Relaxed point defects in Cu2InBSe4 (I-4)

Each is one defect in a periodic cell, named by the atoms that it adds and removes. Nearby atoms may have rearranged, and its site needn't be the most stable one. Unless it was free, the lattice is the bulk crystal's, which may come from another functional.

One interstitial Li atom (B6Cu12In6LiSe24, charge -1), loosely relaxed in r2SCAN:
49
Lattice="2.7566 -8.2697 -5.4174 2.7566 8.2697 -5.4174 8.2697 -2.7566 5.4174" pbc="T T T"
Cu 5.488 -0.088 -10.77
Se 6.983 -1.113 -9.223
Cu 5.508 2.735 -8.144
Cu 5.511 -2.648 -8.007
B 8.283 0.023 -8.018
Se 3.974 4.302 -7.045
Se 7.054 -4.103 -6.911
Se 3.898 -1.29 -6.909
Se 9.349 -1.34 -6.861
Se 7.126 1.349 -6.914
In 5.542 -5.49 -5.35
Cu 2.795 -2.751 -5.397
In 11.008 -0.037 -5.375
In 5.474 0.065 -5.366
Cu 8.215 2.811 -5.371
Cu 8.262 -2.915 -5.215
Se 9.962 -4.045 -4.048
Se 6.799 -1.584 -3.857
Se 12.351 -1.645 -3.865
Se 4.104 1.713 -3.92
Se 9.768 1.712 -3.947
Se 6.866 -7.074 -3.757
Se 4.197 -3.866 -3.833
Se 6.761 3.922 -3.822
Cu 8.014 -4.944 -3.048
B 11.02 -2.851 -2.743
B 5.466 -2.671 -2.654
Cu 2.76 0.061 -2.729
Cu 8.117 0.113 -2.743
B 5.344 2.831 -2.651
Cu 8.227 5.528 -2.671
Se 9.912 -1.457 -1.688
Se 9.903 4.096 -1.567
Se 6.569 -3.947 -1.469
Se 4.332 -1.362 -1.522
Se 6.404 1.579 -1.482
Se 9.966 -7.05 -1.403
Se 1.21 1.325 -1.384
In 9.056 1.639 -0.843
Cu 11.038 0.059 -0.11
In 2.756 -2.715 0.04
In 8.3 -2.598 -0.047
Cu 5.496 -0.018 0.085
Se 9.635 -4.264 1.445
Li 7.103 1.711 1.389
Se 6.991 -1.133 1.635
Se 9.598 1.148 1.849
B 8.342 -5.333 2.641
B 8.416 -0.05 2.951

One interstitial Li atom (B6Cu12In6LiSe24, atomic moments summing to 0.7 μB), relaxed in r2SCAN:
49
Lattice="2.7566 -8.2697 -5.4174 2.7566 8.2697 -5.4174 8.2697 -2.7566 5.4174" pbc="T T T"
Cu 5.5 -0.054 -10.766
Se 6.992 -1.105 -9.232
Cu 5.521 -2.659 -8.036
B 8.293 0.032 -8.028
Se 3.946 4.272 -7.009
Se 7.079 -4.138 -6.924
Se 3.891 -1.283 -6.928
Se 9.349 -1.332 -6.867
Se 7.131 1.345 -6.919
In 5.523 -5.494 -5.364
Cu 2.806 -2.768 -5.432
In 5.48 0.045 -5.387
In 11.018 -0.04 -5.387
Cu 8.229 2.782 -5.366
In 5.511 5.538 -5.363
Cu 8.248 -2.897 -5.237
Li 9.764 -6.538 -3.995
Se 9.946 -4.005 -4.038
Se 12.354 -1.62 -3.852
Se 4.142 1.707 -3.922
Se 9.776 1.7 -3.923
Se 6.872 -7.063 -3.771
Se 4.198 -3.86 -3.846
Se 6.803 -1.583 -3.849
Se 6.797 3.911 -3.813
Cu 8 -4.912 -3.057
Cu 2.767 -5.51 -2.72
B 11.015 -2.803 -2.739
B 5.464 -2.668 -2.655
Cu 2.779 0.057 -2.75
Cu 8.186 0.075 -2.667
B 5.412 2.816 -2.67
Cu 8.218 5.538 -2.654
Se 9.901 -1.433 -1.615
Se 9.928 4.112 -1.575
Se 6.553 -3.958 -1.469
Se 4.315 -1.377 -1.519
Se 6.453 1.503 -1.468
Se 9.963 -7.058 -1.443
Se 1.208 1.33 -1.435
In 9.006 1.802 -0.809
In 8.298 -2.671 -0.031
Cu 10.956 0.133 -0.014
Cu 5.463 -0.06 0.108
Se 9.657 -4.299 1.45
Se 6.994 -1.16 1.623
Se 9.575 1.165 1.771
B 8.362 -5.362 2.643
B 8.368 -0.089 2.89

One interstitial Li atom (B12Cu24In12LiSe48, charge +1), relaxed in r2SCAN:
97
Lattice="-8.2697 -8.2697 -5.4174 8.2697 -8.2697 -5.4174 5.5131 -5.5131 10.8348" pbc="T T T"
Cu 0.006 -13.786 -8.097
Se -1.623 -12.342 -6.953
Se 3.95 -12.306 -7.002
Se 1.608 -15.237 -6.892
Cu 2.831 -13.66 -5.464
In -0.012 -10.996 -5.454
Cu 2.767 -19.285 -5.401
In -5.504 -11.014 -5.406
In 5.538 -11.005 -5.416
Cu -8.259 -8.271 -5.412
Cu -2.76 -8.258 -5.402
Li 1.558 -15.146 -4.005
Se -1.28 -14.928 -3.891
Se 4.207 -14.938 -3.891
Se 6.821 -12.675 -3.891
Se 1.313 -12.581 -3.862
Se -6.827 -9.391 -3.855
Se -1.305 -9.401 -3.88
Se 4.179 -9.381 -3.921
Se -4.203 -7.128 -3.851
Se 1.322 -7.124 -3.875
Se 6.836 -7.14 -3.866
Cu 2.908 -16.692 -2.669
B 5.516 -13.787 -2.698
B -0.012 -13.74 -2.667
Cu 8.294 -11.068 -2.739
Cu -2.758 -11.018 -2.726
Cu 2.787 -10.981 -2.701
B -5.505 -8.269 -2.682
B 0.013 -8.268 -2.714
B 5.484 -8.266 -2.743
Cu -2.716 -5.522 -2.727
Cu 2.758 -5.505 -2.702
Se 4.363 -12.482 -1.554
Se 6.565 -9.678 -1.631
Se 4.453 -18.039 -1.472
Se 1.135 -15.075 -1.492
Se 6.65 -15.102 -1.54
Se -1.149 -12.446 -1.529
Se -4.367 -9.59 -1.534
Se 1.142 -9.58 -1.538
Se -1.118 -6.958 -1.539
Se 4.378 -6.96 -1.547
Se 1.146 -4.062 -1.533
In 8.12 -8.404 -0.127
Cu 5.549 -16.525 0.03
In 2.786 -13.77 0.032
In 8.275 -13.776 -0.004
Cu 5.476 -11.057 0.016
Cu 0.012 -11.019 0.006
In -2.726 -8.297 -0.013
In 2.757 -8.263 0.005
Cu 0.023 -5.517 -0.005
Cu 5.52 -5.528 -0.002
Se 1.448 -17.673 1.549
Se 9.593 -15.394 1.523
Se -4.06 -12.158 1.548
Se 1.452 -12.156 1.544
Se 6.971 -12.142 1.533
Se 4.074 -9.883 1.543
Se 9.58 -9.843 1.526
Se 1.449 -6.644 1.549
Se 4.082 -4.383 1.535
Se 6.97 -17.686 1.56
Se 4.084 -15.404 1.552
Se -1.424 -9.889 1.554
B 2.76 -16.537 2.714
B 8.282 -16.524 2.691
Cu 0.026 -13.791 2.707
Cu 5.517 -13.758 2.708
Cu 11.035 -13.785 2.703
B -2.72 -11.056 2.713
B 2.764 -11.02 2.715
B 8.274 -11.005 2.714
Cu 0.019 -8.266 2.718
Cu 5.526 -8.263 2.702
B 2.772 -5.512 2.709
Se 1.634 -15.22 3.886
Se 7.144 -15.213 3.856
Se -1.591 -12.365 3.881
Se 3.893 -12.338 3.883
Se 9.419 -12.32 3.859
Se 1.632 -9.711 3.886
Se 7.134 -9.704 3.876
Se 3.908 -6.828 3.872
Se 1.639 -4.198 3.884
Cu 8.252 -13.747 5.387
In 0.014 -11.028 5.423
In 5.516 -11.024 5.416
In 11.017 -11.038 5.439
Cu 2.776 -8.265 5.416
Cu 8.26 -8.297 5.433
In 5.511 -5.524 5.429
Se 4.219 -9.399 6.952
Se 6.839 -7.13 6.963
B 5.526 -8.267 8.128
Se 4.392 -6.946 9.29

One interstitial Li atom (B6Cu12In6LiSe24, charge +1), relaxed in HSE06:
49
Lattice="2.7566 -8.2697 -5.4174 2.7566 8.2697 -5.4174 8.2697 -2.7566 5.4174" pbc="T T T"
Se 7.024 -1.13 -9.292
Cu 5.524 -2.742 -8.129
B 8.27 0.054 -8.067
Se 3.903 -1.288 -6.964
Se 3.825 4.12 -7.038
Se 9.4 -1.263 -6.917
Se 7.12 1.313 -6.939
In 5.37 5.414 -5.539
Cu 2.803 -8.256 -5.395
In 5.491 -5.464 -5.429
Cu 8.256 -2.756 -5.38
Cu 2.771 -2.731 -5.406
In 5.5 0.002 -5.398
Se 4.228 -3.86 -3.851
Se 9.747 -3.874 -3.868
Se 12.329 -1.636 -3.879
Se 4.242 1.645 -3.855
Se 9.722 1.637 -3.905
Se 6.791 3.968 -3.888
Se 6.807 -7.065 -3.846
Se 6.798 -1.6 -3.847
Cu 2.785 -5.532 -2.757
Cu 8.308 -5.467 -2.69
B 11.042 -2.751 -2.694
B 5.528 -2.735 -2.671
Cu 2.774 0.018 -2.674
Cu 8.307 -0.006 -2.736
B 5.521 2.805 -2.697
Cu 8.435 5.368 -2.674
Se 6.704 1.521 -1.596
Se 9.903 -6.959 -1.532
Se 6.646 -4.043 -1.535
Se 4.38 -1.459 -1.466
Se 9.896 -1.472 -1.541
Se 1.132 1.477 -1.537
Se 9.964 3.995 -1.483
Se 4.388 4.075 -1.532
In 8.311 -8.25 0.024
Cu 5.494 -5.47 0.013
In 8.292 -2.783 -0.006
Cu 11.001 -0.036 0.039
Cu 5.608 0.144 -0.041
In 8.272 2.76 0.038
Li 4.33 -1.349 1.416
Se 6.989 -1.134 1.538
Se 9.574 -4.374 1.568
Se 9.56 1.132 1.561
B 8.267 -5.53 2.687
B 8.273 0.022 2.741

One interstitial Li atom (B6Cu12In6LiSe24, atomic moments summing to 0.7 μB), relaxed in HSE06:
49
Lattice="2.7566 -8.2697 -5.4174 2.7566 8.2697 -5.4174 8.2697 -2.7566 5.4174" pbc="T T T"
Cu 5.49 -0.05 -10.759
Se 7.025 -1.097 -9.236
Cu 5.528 -2.651 -8.039
B 8.298 0.036 -8.034
Se 3.928 4.3 -7.003
Se 7.086 -4.164 -6.929
Se 3.885 -1.252 -6.932
Se 9.351 -1.304 -6.875
Se 7.137 1.325 -6.922
In 5.527 -5.495 -5.367
Cu 2.804 -2.776 -5.439
In 5.483 0.047 -5.391
In 11.022 -0.038 -5.387
Cu 8.233 2.771 -5.356
In 5.511 5.536 -5.371
Cu 8.268 -2.895 -5.242
Li 9.754 -6.537 -3.988
Se 9.973 -4.011 -4.029
Se 6.773 -1.593 -3.86
Se 4.168 1.703 -3.913
Se 9.799 1.688 -3.899
Se 6.853 -7.055 -3.764
Se 4.219 -3.871 -3.839
Se 12.32 -1.623 -3.84
Se 6.774 3.91 -3.818
Cu 8.029 -4.916 -3.006
Cu 2.758 -5.511 -2.706
B 10.998 -2.798 -2.731
B 5.463 -2.673 -2.664
Cu 2.776 0.06 -2.744
Cu 8.175 0.057 -2.69
B 5.421 2.813 -2.679
Cu 8.218 5.541 -2.662
Se 9.894 -1.438 -1.609
Se 9.941 4.101 -1.595
Se 9.955 -7.071 -1.465
Se 6.544 -3.933 -1.46
Se 4.317 -1.401 -1.526
Se 6.455 1.514 -1.474
Se 1.2 1.362 -1.432
In 8.986 1.834 -0.795
In 8.3 -2.679 -0.029
Cu 10.965 0.117 -0.006
Cu 5.456 -0.065 0.107
Se 9.642 -4.308 1.452
Se 7.026 -1.153 1.622
Se 9.554 1.17 1.758
B 8.361 -5.369 2.639
B 8.368 -0.088 2.871

One interstitial Li atom (B6Cu12In6LiSe24, charge -1), relaxed in HSE06:
49
Lattice="2.7566 -8.2697 -5.4174 2.7566 8.2697 -5.4174 8.2697 -2.7566 5.4174" pbc="T T T"
Se 7.017 -1.105 -9.227
Cu 5.503 2.739 -8.135
Cu 5.516 -2.642 -8.007
B 8.291 0.033 -8.031
Se 3.958 4.331 -7.042
Se 7.063 -4.124 -6.909
Se 3.892 -1.265 -6.91
Se 9.348 -1.311 -6.874
Se 7.129 1.324 -6.915
In 5.538 -5.492 -5.36
Cu 2.787 -2.763 -5.408
In 11.008 -0.039 -5.372
In 5.471 0.062 -5.369
Cu 8.215 2.801 -5.359
Cu 13.734 -2.855 -5.343
Cu 8.287 -2.913 -5.217
Se 9.996 -4.053 -4.043
Se 6.77 -1.598 -3.868
Se 4.12 1.711 -3.918
Se 9.792 1.707 -3.924
Se 6.853 -7.064 -3.757
Se 4.223 -3.868 -3.831
Se 12.316 -1.648 -3.848
Se 6.736 3.922 -3.818
Cu 8.052 -4.948 -2.996
Cu 8.108 0.103 -2.764
B 11.005 -2.849 -2.734
B 5.466 -2.674 -2.659
Cu 2.758 0.061 -2.725
B 5.344 2.831 -2.666
Cu 8.23 5.534 -2.677
Se 9.908 -1.457 -1.689
Se 9.9 4.078 -1.586
Se 6.563 -3.92 -1.458
Se 4.335 -1.387 -1.524
Se 6.409 1.607 -1.491
Se 9.956 -7.076 -1.423
Se 1.196 1.341 -1.377
In 9.043 1.652 -0.835
Cu 11.04 0.051 -0.104
In 2.758 -2.72 0.035
In 8.307 -2.599 -0.043
Cu 5.497 -0.013 0.075
Se 9.618 -4.27 1.443
Li 7.104 1.715 1.4
Se 7.026 -1.121 1.634
Se 9.585 1.148 1.852
B 8.34 -5.334 2.636
B 8.416 -0.061 2.936
